Relaxed structures from a DFT study of the reaction In(CH3)2* → InCH3* + CH3* (decomposition of an adsorbed fragment; the group's CH3 moves to a surface Ga atom that is three or more bonds from its site, and its In atom bonds to a surface N atom that is two bonds from its site) at two bonded surface atoms (Ga-H and N-In(CH3)2) on otherwise clean GaN(10-10)

They can include metastable forms and reference structures, such as a clean host or a free molecule. Learned potentials proposed many of the starting structures, and made any amorphous part.

A slab (C2Ga48H23InN48), relaxed in r2SCAN+rVV10 with the first 48 atoms held:
122
Lattice="12.7076 0 0 0 10.3482 0 0 0 25" pbc="T T F"
H 0 4.658 6
H 3.177 4.658 6
H 6.354 4.658 6
H 9.531 4.658 6
H 0 9.832 6
H 3.177 9.832 6
H 6.354 9.832 6
H 9.531 9.832 6
H 0 2.281 6.529
H 3.177 2.281 6.529
H 6.354 2.281 6.529
H 9.531 2.281 6.529
H 0 7.455 6.529
H 3.177 7.455 6.529
H 6.354 7.455 6.529
H 9.531 7.455 6.529
Ga 0 0 7.483
Ga 3.177 0 7.483
Ga 6.354 0 7.483
Ga 9.531 0 7.483
N 0 1.949 7.483
N 3.177 1.949 7.483
N 6.354 1.949 7.483
N 9.531 1.949 7.483
Ga 0 5.174 7.483
Ga 3.177 5.174 7.483
Ga 6.354 5.174 7.483
Ga 9.531 5.174 7.483
N 0 7.123 7.483
N 3.177 7.123 7.483
N 6.354 7.123 7.483
N 9.531 7.123 7.483
Ga 1.589 2.587 8.4
Ga 4.765 2.587 8.4
Ga 7.942 2.587 8.4
Ga 11.119 2.587 8.4
N 1.589 4.536 8.4
N 4.765 4.536 8.4
N 7.942 4.536 8.4
N 11.119 4.536 8.4
Ga 1.589 7.761 8.4
Ga 4.765 7.761 8.4
Ga 7.942 7.761 8.4
Ga 11.119 7.761 8.4
N 1.589 9.71 8.4
N 4.765 9.71 8.4
N 7.942 9.71 8.4
N 11.119 9.71 8.4
N 1.594 1.929 10.222
N 4.774 1.918 10.209
N 7.936 1.932 10.222
N 11.123 1.929 10.226
Ga 1.575 5.138 10.225
Ga 4.785 5.137 10.225
N 1.584 7.099 10.217
N 4.767 7.098 10.216
N 7.94 7.091 10.224
N 11.12 7.096 10.225
Ga 1.587 10.316 10.241
Ga 4.774 10.308 10.244
Ga 7.939 10.314 10.246
Ga 11.117 10.309 10.246
Ga 7.93 5.125 10.263
Ga 11.118 5.13 10.258
Ga 0.009 2.585 11.108
Ga 3.207 2.55 11.129
Ga 6.334 2.581 11.145
Ga 9.524 2.584 11.109
N 3.177 4.495 11.088
Ga -0.001 7.766 11.108
Ga 3.178 7.784 11.083
Ga 6.354 7.757 11.116
Ga 9.526 7.76 11.11
N 0.016 4.526 11.196
N 6.33 4.526 11.203
N 9.529 4.522 11.179
N 0 9.701 11.165
N 3.175 9.71 11.152
N 6.358 9.69 11.162
N 9.531 9.697 11.162
Ga 3.207 5.126 12.887
N 3.172 7.07 12.943
N 0.014 1.924 13.011
N 3.207 1.928 12.993
N 6.344 1.924 12.978
N 9.538 1.909 13.002
N 0.006 7.083 13.009
N 6.343 7.055 13.012
N 9.527 7.077 13.006
Ga 0.012 5.146 13.114
Ga 6.304 5.104 13.142
Ga 9.516 5.13 13.107
Ga 0.006 10.313 13.089
Ga 3.184 10.333 13.082
Ga 6.351 10.33 13.087
Ga 9.528 10.308 13.087
Ga 1.625 2.704 13.624
Ga 7.926 2.708 13.632
Ga 11.119 2.73 13.64
Ga 1.606 7.909 13.616
Ga 4.752 7.894 13.62
Ga 7.928 7.897 13.637
Ga 11.116 7.905 13.637
N 1.666 4.538 13.93
N 7.922 4.503 13.913
N 11.128 4.523 13.909
N 1.597 9.696 13.887
N 4.763 9.676 13.856
N 7.939 9.687 13.884
N 11.123 9.696 13.888
Ga 4.795 2.557 14.026
N 4.659 4.502 13.958
H 4.89 1.993 15.465
In 3.204 4.822 15.716
H 2.608 7.564 16.04
H 4.357 7.313 16.089
H 2.492 2.209 16.274
C 3.393 6.883 16.384
C 2.678 3.089 16.895
H 1.773 3.32 17.461
H 3.369 6.905 17.475
H 3.478 2.825 17.586

A slab (C2Ga48H23InN48), relaxed in r2SCAN+rVV10 with the first 48 atoms held:
122
Lattice="12.7076 0 0 0 10.3482 0 0 0 25" pbc="T T F"
H 0 4.658 6
H 3.177 4.658 6
H 6.354 4.658 6
H 9.531 4.658 6
H 0 9.832 6
H 3.177 9.832 6
H 6.354 9.832 6
H 9.531 9.832 6
H 0 2.281 6.529
H 3.177 2.281 6.529
H 6.354 2.281 6.529
H 9.531 2.281 6.529
H 0 7.455 6.529
H 3.177 7.455 6.529
H 6.354 7.455 6.529
H 9.531 7.455 6.529
Ga 0 0 7.483
Ga 3.177 0 7.483
Ga 6.354 0 7.483
Ga 9.531 0 7.483
N 0 1.949 7.483
N 3.177 1.949 7.483
N 6.354 1.949 7.483
N 9.531 1.949 7.483
Ga 0 5.174 7.483
Ga 3.177 5.174 7.483
Ga 6.354 5.174 7.483
Ga 9.531 5.174 7.483
N 0 7.123 7.483
N 3.177 7.123 7.483
N 6.354 7.123 7.483
N 9.531 7.123 7.483
Ga 1.589 2.587 8.4
Ga 4.765 2.587 8.4
Ga 7.942 2.587 8.4
Ga 11.119 2.587 8.4
N 1.589 4.536 8.4
N 4.765 4.536 8.4
N 7.942 4.536 8.4
N 11.119 4.536 8.4
Ga 1.589 7.761 8.4
Ga 4.765 7.761 8.4
Ga 7.942 7.761 8.4
Ga 11.119 7.761 8.4
N 1.589 9.71 8.4
N 4.765 9.71 8.4
N 7.942 9.71 8.4
N 11.119 9.71 8.4
N 1.595 1.929 10.209
N 4.759 1.926 10.214
N 7.928 1.93 10.228
N 11.125 1.931 10.223
Ga 1.592 5.137 10.227
Ga 4.773 5.123 10.245
Ga 11.114 5.128 10.245
N 1.585 7.098 10.216
N 4.767 7.093 10.219
N 7.944 7.094 10.221
N 11.122 7.096 10.224
Ga 1.591 10.327 10.228
Ga 4.777 10.319 10.238
Ga 11.115 10.317 10.244
Ga 7.935 5.123 10.253
Ga 7.936 10.316 10.252
Ga 0.026 2.578 11.12
Ga 9.521 2.58 11.107
N 3.158 4.525 11.149
Ga 3.18 7.75 11.091
Ga 0.002 7.761 11.095
Ga 6.357 7.761 11.11
Ga 9.527 7.762 11.106
N 3.169 9.684 11.14
Ga 3.183 2.581 11.153
Ga 6.319 2.576 11.165
N 0.018 4.524 11.166
N 6.35 4.517 11.166
N 9.536 4.52 11.17
N 0.012 9.696 11.167
N 6.351 9.696 11.175
N 9.535 9.698 11.172
Ga 3.227 0.016 12.982
N 0.008 1.936 12.976
N 3.173 1.947 12.958
N 6.322 1.918 13.024
N 9.526 1.907 13.004
Ga 3.239 5.083 13.019
Ga 12.688 5.122 13.026
N 0.018 7.085 13.005
N 3.16 7.06 12.984
N 6.356 7.061 12.991
N 9.538 7.079 13
Ga 12.688 10.345 13.04
Ga 6.321 5.095 13.101
Ga 9.523 5.128 13.096
Ga 6.347 10.333 13.115
Ga 9.526 10.311 13.099
Ga 7.913 2.715 13.638
Ga 11.119 2.726 13.613
Ga 1.607 7.906 13.623
Ga 4.766 7.873 13.615
Ga 7.933 7.891 13.632
Ga 11.119 7.905 13.628
N 4.748 4.505 13.903
N 7.94 4.51 13.892
N 11.135 4.522 13.9
N 1.61 9.725 13.926
N 4.736 9.663 13.874
N 7.941 9.68 13.901
N 11.14 9.698 13.904
Ga 1.608 2.529 13.962
Ga 4.734 2.622 14.033
N 1.591 4.5 13.95
C 1.613 5.033 15.331
H 1.629 6.141 15.344
H 4.582 1.955 15.459
In 1.929 0.685 15.779
H 0.723 4.737 15.894
H 2.51 4.714 15.868
H 3.163 9.031 17.074
C 2.311 9.643 17.374
H 1.433 9.007 17.498
H 2.535 10.137 18.317

A slab (C2Ga48H23InN48), relaxed in r2SCAN+rVV10 with the first 48 atoms held:
122
Lattice="12.7076 0 0 0 10.3482 0 0 0 25" pbc="T T F"
H 0 4.658 6
H 3.177 4.658 6
H 6.354 4.658 6
H 9.531 4.658 6
H 0 9.832 6
H 3.177 9.832 6
H 6.354 9.832 6
H 9.531 9.832 6
H 0 2.281 6.529
H 3.177 2.281 6.529
H 6.354 2.281 6.529
H 9.531 2.281 6.529
H 0 7.455 6.529
H 3.177 7.455 6.529
H 6.354 7.455 6.529
H 9.531 7.455 6.529
Ga 0 0 7.483
Ga 3.177 0 7.483
Ga 6.354 0 7.483
Ga 9.531 0 7.483
N 0 1.949 7.483
N 3.177 1.949 7.483
N 6.354 1.949 7.483
N 9.531 1.949 7.483
Ga 0 5.174 7.483
Ga 3.177 5.174 7.483
Ga 6.354 5.174 7.483
Ga 9.531 5.174 7.483
N 0 7.123 7.483
N 3.177 7.123 7.483
N 6.354 7.123 7.483
N 9.531 7.123 7.483
Ga 1.589 2.587 8.4
Ga 4.765 2.587 8.4
Ga 7.942 2.587 8.4
Ga 11.119 2.587 8.4
N 1.589 4.536 8.4
N 4.765 4.536 8.4
N 7.942 4.536 8.4
N 11.119 4.536 8.4
Ga 1.589 7.761 8.4
Ga 4.765 7.761 8.4
Ga 7.942 7.761 8.4
Ga 11.119 7.761 8.4
N 1.589 9.71 8.4
N 4.765 9.71 8.4
N 7.942 9.71 8.4
N 11.119 9.71 8.4
N 1.598 1.929 10.223
N 4.768 1.919 10.209
N 7.931 1.929 10.224
N 11.113 1.927 10.222
Ga 4.771 5.141 10.232
Ga 7.938 5.139 10.245
Ga 11.109 5.136 10.245
Ga 1.598 5.15 10.23
N 1.599 7.104 10.224
N 4.762 7.095 10.216
N 7.935 7.099 10.218
N 11.123 7.096 10.224
Ga 1.599 10.307 10.243
Ga 4.771 10.303 10.246
Ga 7.934 10.31 10.247
Ga 11.111 10.305 10.243
Ga 0.001 2.575 11.08
Ga 3.212 2.559 11.129
Ga 9.513 2.586 11.106
Ga 0.008 7.767 11.097
Ga 3.206 7.773 11.145
Ga 6.332 7.772 11.142
Ga 9.52 7.759 11.105
Ga 6.328 2.561 11.155
N 0.019 4.517 11.171
N 3.171 4.506 11.164
N 6.342 4.505 11.151
N 9.53 4.524 11.18
N 3.177 9.704 11.156
N 6.355 9.705 11.159
N 9.53 9.697 11.161
N 12.706 9.701 11.154
N 3.221 1.926 12.991
N 6.32 1.92 13.011
N 9.52 1.912 13
N 12.692 1.916 12.986
Ga 6.36 5.135 13.013
Ga 3.246 5.156 12.988
Ga 12.657 5.157 13.021
N 0.005 7.086 13.006
N 3.176 7.078 12.993
N 6.351 7.075 12.967
N 9.537 7.079 13.001
Ga 9.513 5.138 13.11
Ga 3.227 10.295 13.088
Ga 6.323 10.302 13.102
Ga 9.516 10.307 13.085
Ga 12.703 10.3 13.068
Ga 1.613 2.61 13.573
Ga 7.905 2.711 13.636
Ga 11.097 2.729 13.625
Ga 1.615 7.93 13.606
Ga 7.918 7.896 13.611
Ga 11.112 7.913 13.631
N 1.595 4.487 13.922
N 4.766 4.522 13.933
N 7.918 4.514 13.913
N 11.131 4.522 13.916
N 4.768 9.639 13.873
N 1.592 9.719 13.872
N 7.938 9.685 13.883
N 11.118 9.704 13.886
Ga 4.785 7.797 14.025
Ga 4.78 2.585 14.062
C 1.6 4.871 15.352
H 4.71 2.051 15.516
H 1.755 5.956 15.468
H 0.648 4.637 15.838
In 4.946 5.822 15.761
H 2.402 4.37 15.909
H 5.046 3.563 17.298
C 5.15 4.619 17.541
H 6.135 4.797 17.973
H 4.398 4.909 18.275
